Relaxed structures: amorphous Sb41Te31Se23S5

A learned potential made each cell by melting and quenching, and DFT then relaxed it at 0 K.

A cell of the glass, with its volume free (S5Sb40Se22Te30), relaxed in r2SCAN+rVV10:
97
Lattice="14.7512 0 0 0 14.7512 0 0 0 14.7512" pbc="T T T"
Te 6.489 6.694 0.022
Se 11.319 0.087 0.083
Sb 9.324 6.205 0.061
Sb 7.593 9.767 0.104
S 3.789 13.091 0.27
Sb 14.301 1.922 0.383
Te 12.544 6.1 0.383
Sb 3.479 2.458 0.538
Se 9.96 8.68 0.537
Se 8.478 12.275 0.584
Sb 9.982 2.182 0.977
Se 1.161 3.59 1.589
Te 12.26 11.103 1.648
Se 0.424 14.457 1.592
Te 0.54 9.377 2.004
Sb 2.964 14.733 2.083
S 3.081 6.721 2.195
Se 5.35 3.53 2.26
Sb 3.426 9.194 2.308
Sb 10.243 13.03 2.369
Te 12.218 2.444 2.648
Te 8.923 5.272 2.701
Te 8.226 0.88 2.809
Te 6.653 9.105 2.75
Sb 13.233 6.78 3.056
Sb 5.203 5.921 3.156
Sb 14.656 11.68 3.483
Sb 11.31 8.912 3.671
Sb 6.608 11.773 3.719
Sb 11.306 4.962 4.292
Se 9.12 11.479 4.276
Se 2.111 1.359 4.719
Te 2.671 11.607 4.88
Se 14.255 3.983 5.086
Sb 9.46 1.425 5.348
Sb 5.233 2.7 5.273
Sb 14.312 1.449 5.436
Se 3.833 5.176 5.43
Te 12.983 10.497 5.516
Te 0.785 7.435 5.692
Te 11.23 13.947 5.809
Se 11.032 7.19 5.883
Te 6.942 0.143 6.014
Te 7.478 4.341 6.026
Se 6.159 10.903 6.142
Sb 7.845 8.853 6.239
Sb 3.09 14.085 6.169
Sb 1.084 4.963 7.08
Sb 8.982 12.565 7.062
Sb 13.284 8.032 7.344
Te 0.691 13.497 7.573
Sb 5.313 5.477 7.748
Te 4.091 2.418 7.913
Se 6.109 7.998 7.974
Sb 2.795 8.66 8.043
Te 9.812 10.016 8.013
Se 11.06 2.517 8.09
Te 14.704 1.324 8.274
Se 13.679 5.473 8.529
Se 9.698 5.77 8.814
Sb 6.312 0.906 8.878
S 2.883 6.367 8.915
Sb 11.579 0.002 9.017
Sb 8.805 3.309 8.972
Se 0.483 9.25 9.199
Te 4.494 13.493 9.241
Se 9.15 13.882 9.478
Sb 6.253 11.28 9.839
Te 12.7 11.774 10.003
Te 3.968 9.742 10.547
Sb 0.124 6.912 10.635
Se 6.506 5.344 10.738
Te 12.106 7.603 11.111
Se 5.051 2.015 11.242
Sb 1.962 3.353 11.344
Sb 9.027 6.115 11.279
S 12.021 0.694 11.416
Sb 14.522 13.589 11.397
Te 8.092 8.913 11.457
Se 2.019 12.148 11.712
Te 9.179 2.882 11.947
Sb 5.65 7.534 12.003
Te 14.214 4.343 12.447
Te 6.813 12.353 12.351
Sb 10.125 14.29 12.524
Sb 11.573 11.686 12.594
Sb 4.609 14.246 12.635
Te 3.317 5.271 12.889
Sb 6.527 3.261 12.961
Te 1.717 1.108 13.063
Se 0.623 8.339 13.074
S 13.601 12.747 13.527
Sb 12.846 8.654 13.647
Sb 1.903 11.598 14.241
Te 3.936 9.566 14.279
Sb 0.895 5.846 14.43
Te 6.197 0.818 14.637

A cell of the glass, with its volume free (S5Sb40Se22Te30), relaxed in r2SCAN+rVV10:
97
Lattice="14.7892 0 0 0 14.7892 0 0 0 14.7892" pbc="T T T"
Sb 2.648 2.503 0.397
Te 10.686 2.494 0.397
Sb 8.131 8.238 0.489
Sb 3.497 12.796 0.543
Sb 7.934 4.043 0.605
Se 13.642 4.902 0.573
Sb 1.084 6.186 0.805
Te 13.08 8.501 0.921
Te 12.714 12.976 0.932
Se 0.327 1.416 1.11
Te 5.801 6.126 1.348
Te 6.434 10.547 1.724
Se 5.754 2.107 2.048
Sb 11.15 6.396 1.953
Sb 11.396 10.602 2.019
Te 2.396 4.368 2.577
Te 11.642 1.596 2.827
Se 9.544 8.317 2.792
Te 1.082 12.706 2.825
Sb 7.903 0.366 2.871
Sb 14.294 3.169 2.885
Se 2.029 9.122 2.928
Sb 14.73 7.578 3.129
Te 8.768 4.875 3.274
Se 9.514 12.931 3.45
Se 5.862 13.767 3.625
Sb 2.22 0.218 4.041
Sb 4.885 8.601 4.121
Sb 6 3.534 4.175
Sb 7.379 11.73 4.228
Te 13.188 10.303 4.379
Te 12.22 5.792 4.807
Sb 1.571 10.833 4.877
Sb 10.471 3.372 4.986
Te 14.701 1.335 5.212
S 3.887 2.482 5.289
Se 4.245 10.734 5.385
Sb 12.418 13.003 5.353
Te 7.83 1.726 5.477
Se 3.803 6.609 5.556
Te 7.294 8.48 5.791
S 2.893 13.72 6.029
Te 0.663 4.716 6.191
Sb 6.713 5.896 6.707
Sb 1.581 7.396 6.671
Sb 10.421 7.357 6.714
Se 10.843 0.433 6.831
Te 10.794 11.177 6.788
Sb 4.581 0.474 7.09
Sb 3.2 3.898 7.207
S 7.673 13.202 7.166
Se 14.2 13.023 7.3
Se 9.152 5.185 7.496
S 12.171 3.614 7.993
Sb 13.668 10.605 8.097
Se 12.556 7.361 8.326
Se 2.611 1.641 8.425
Sb 9.853 13.356 8.398
Sb 6.528 11.501 8.62
Sb 12.656 1.358 8.829
Te 1.748 10.932 8.92
Te 6.418 2.649 9.038
Se 1.922 6.728 9.15
Te 9.059 8.834 9.119
Te 5.539 6.715 9.16
Sb 13.909 4.808 9.317
Te 4.73 13.511 9.564
Sb 7.19 0.089 10.278
Se 0.092 2.541 10.364
Sb 11.535 8.469 10.5
Se 12.542 10.904 10.455
Sb 4.15 3.372 10.593
Sb 2.591 8.852 10.567
Sb 7.891 6.631 10.674
Te 10.673 1.501 10.913
Te 8.237 11.909 10.868
Te 13.874 13.842 11.06
Te 12.607 5.334 11.802
Sb 1.6 12.805 11.832
Se 3.725 1.214 11.947
Se 0.502 8.419 12.043
Te 6.211 4.335 12.439
Te 6.521 8.447 12.426
Sb 14.257 3.364 12.887
Sb 6.078 0.676 12.959
Sb 12.427 0.742 12.992
Se 5.112 13.034 13.097
Se 2.07 4.269 13.347
Sb 0.487 10.627 13.414
Sb 11.02 13.034 13.525
Sb 4.706 6.427 13.565
Te 10.059 10.013 13.916
Sb 7.469 11.632 13.861
Te 9.655 5.976 14.096
S 1.622 13.85 14.141
Te 3.147 10.175 14.33
Se 8.65 13.914 14.42

A cell of the glass, with its volume free (S5Sb42Se24Te32), relaxed in r2SCAN+rVV10:
103
Lattice="15.0703 0 0 0 15.0703 0 0 0 15.0703" pbc="T T T"
Sb 14.647 0.522 0.133
Sb 9.088 4.826 0.342
Te 14.701 8.782 0.262
Se 2.528 6.123 0.42
Te 12.412 2.324 0.635
Sb 6.4 13.857 0.65
Se 5.725 4.128 0.854
Se 11.129 14.021 0.97
Se 8.052 1.585 1.158
Te 11.102 9.907 1.2
Sb 2.362 3.724 1.414
Sb 8.486 8.839 1.49
Te 14.927 5.02 2.119
S 5.518 7.518 2.104
Te 14.212 12.43 2.14
S 9.197 6.932 2.901
Te 3.877 13.752 2.955
S 1.02 1.143 3.062
Sb 6.128 5.097 3.293
Sb 14.498 9.866 3.312
Se 1.968 10.413 3.332
Sb 11.52 12.791 3.256
Sb 11.603 7.252 3.405
Sb 2.974 7.302 3.468
Sb 9.087 1.772 3.65
Sb 14.102 2.696 3.658
Sb 3.446 1.351 3.801
Sb 5.458 10.522 3.863
Se 6.565 2.366 4.081
Se 3.697 4.852 4.231
Te 11.464 4.53 4.327
Te 8.734 14.104 4.263
Te 8.233 10.478 4.52
Te 12.691 14.884 4.849
Sb 0.241 13.739 4.971
Te 0.731 7.48 5.471
Te 4.753 8.379 5.541
Te 4.423 12.601 5.513
Se 11.226 8.373 5.75
Te 0.441 3.754 5.877
Sb 8.64 7.964 5.884
Sb 1.925 10.017 5.994
Te 14.321 11.286 6.153
Te 3.426 0.953 6.584
Se 9.392 2.376 6.676
S 7.132 5.104 6.704
Sb 13.109 5.175 6.666
Sb 6.848 2.619 7.001
Sb 9.857 14.732 6.985
Se 10.404 11.891 7.243
Sb 0.64 0.485 7.331
Se 7.298 14.423 7.739
Sb 7.78 11.332 7.813
Te 12.742 2.787 8.046
Se 8.406 8.792 8.346
Se 4.104 5.321 8.734
Te 4.687 11.454 8.718
Te 13.718 7.706 8.903
Se 2.22 8.809 8.885
Sb 6.845 5.52 9.116
Se 9.914 5.765 9.143
Sb 4.83 8.688 9.069
Te 1.353 13.427 9.104
Sb 1.21 6.417 9.155
Te 13.549 14.054 9.166
Se 7.164 3.036 9.774
Sb 11.189 12.214 9.765
Sb 3.951 3.002 9.874
Sb 10.702 3.405 9.888
Te 1.051 2.603 10.032
Te 10.809 15.031 9.95
Sb 7.689 14.605 10.32
Te 8.218 11.778 10.627
Te 4.883 14.939 10.933
Sb 1.639 0.217 11.445
Te 14.521 10.533 11.418
Se 12.378 4.747 11.54
Se 10.949 8.723 11.632
Sb 13.449 7.931 11.707
Sb 10.21 6.263 11.847
Te 1.477 6.411 12.002
Te 5.223 8.907 11.962
Sb 2.149 9.204 12.078
Sb 5.129 11.836 12.203
Se 4.222 3.699 12.428
S 2.615 12.171 12.353
Te 14.121 14.57 12.546
Se 11.347 12.141 12.802
Sb 5.808 1.705 12.941
Se 8.854 3.464 13.188
Se 7.934 14.263 13.507
Te 1.288 2.45 14.076
Sb 14.156 11.492 14.162
Sb 9.68 1.112 14.281
Sb 13.693 4.525 14.501
Se 8.137 7.1 14.461
Sb 9.795 12.105 14.75
Sb 1.926 12.179 14.734
Se 5.652 11.46 14.77
Te 4.217 0.381 14.928
Te 11.531 6.306 14.941
Sb 5.125 6.478 14.958
Sb 2.385 9.327 14.974

A cell of the glass, with its volume free (S5Sb42Se24Te32), relaxed in r2SCAN+rVV10:
103
Lattice="15.055 0 0 0 15.055 0 0 0 15.055" pbc="T T T"
Te 10.202 9.217 0.008
Se 5.076 7.017 0.057
Se 11.337 13.514 0.093
Sb 6.055 12.737 0.287
Sb 12.381 2.192 0.37
Te 0.826 7.483 0.413
Sb 6.702 4.88 0.529
Sb 13.413 8.937 0.463
Sb 10.523 6.425 0.581
Sb 13.972 13.307 0.558
Se 4.857 1.347 0.651
Sb 2.253 1.523 0.705
Te 2.204 12.937 1.044
Se 2.181 4.123 1.22
Se 7.696 14.305 1.658
Sb 14.465 5.428 1.836
Se 6.619 10.396 1.978
Te 14.288 1.122 2.159
S 12.389 7.065 2.161
Sb 9.198 10.793 2.289
Te 8.384 6.191 2.419
Se 11.067 3.199 2.555
Te 13.22 10.926 2.564
Sb 5.29 0.562 3.081
Sb 2.888 10.746 3.176
Se 2.686 1.148 3.736
Se 6.268 2.899 3.713
Sb 2.819 3.734 3.767
Te 11.364 14.256 3.943
Te 0.737 7.466 4.121
S 3.956 12.708 4.137
Sb 12.461 1.905 4.22
Te 9.717 8.917 4.334
Sb 0.316 10.987 4.531
Se 0.366 3.563 4.747
Se 7.794 12.527 4.857
Se 0.219 13.536 4.892
Sb 6.906 8.691 5.037
Sb 8.781 14.938 5.15
Sb 13.556 8.58 5.602
Se 6.8 6.173 5.69
Te 3.26 9.469 5.91
Te 9.727 3.209 6.064
Te 12.705 5.844 6.137
Sb 0.469 5.634 6.324
Sb 13.083 13.989 6.293
Sb 6.41 2.974 6.363
Sb 9.322 6.039 6.45
S 6.22 0.478 6.55
Sb 4.023 12.046 6.63
Te 11.885 11.464 6.736
Te 3.567 3.226 6.911
Sb 3.012 0.419 7.04
Sb 6.881 12.086 7.248
Te 0.373 1.223 7.737
Te 7.465 9.403 7.693
Te 9.774 14.844 7.751
Te 14.859 8.617 8.16
Se 0.853 12.322 8.552
Se 12.718 3.063 8.832
Sb 10.119 2.809 8.854
Sb 6.834 0.064 8.992
Se 11.114 8.795 9.035
Te 9.412 5.668 9.209
Sb 12.888 6.846 9.321
Se 5.208 5.765 9.445
Sb 2.888 6.984 9.374
Sb 12.759 11.364 9.406
Se 6.905 2.646 9.467
Te 4.403 10.429 9.454
Te 1.168 4.67 9.635
Te 3.916 0.008 9.716
Se 12.853 14.109 9.669
Sb 4.294 3.222 9.863
Sb 0.365 14.49 9.942
Sb 1.838 10.827 10.488
Te 10.189 11.827 10.851
Te 7.54 8.693 11.442
Sb 12.995 3.038 11.458
Te 10.136 0.683 11.612
Sb 10.359 9.091 11.571
Sb 6.485 11.557 11.727
Te 13.777 7.628 11.949
Te 2.608 7.534 12.143
Te 11.079 4.931 12.248
Sb 0.052 5.066 12.225
Se 2.352 12.715 12.215
Sb 8.707 3.399 12.546
Sb 5.154 6.345 12.459
Sb 12.041 13.827 12.588
Te 6.054 14.568 12.844
Te 4.623 3.453 12.852
Te 2.05 2.188 12.952
Te 14.398 0.359 13.469
Se 4.869 10.466 13.486
S 7.996 5.634 13.623
Se 14.148 11.248 13.797
Se 8.124 11.723 13.961
Sb 1.723 11.056 14.115
Sb 8.609 14.953 14.171
Sb 6.96 9.127 14.542
S 13.465 4.344 14.841
Se 8.67 2.432 14.957
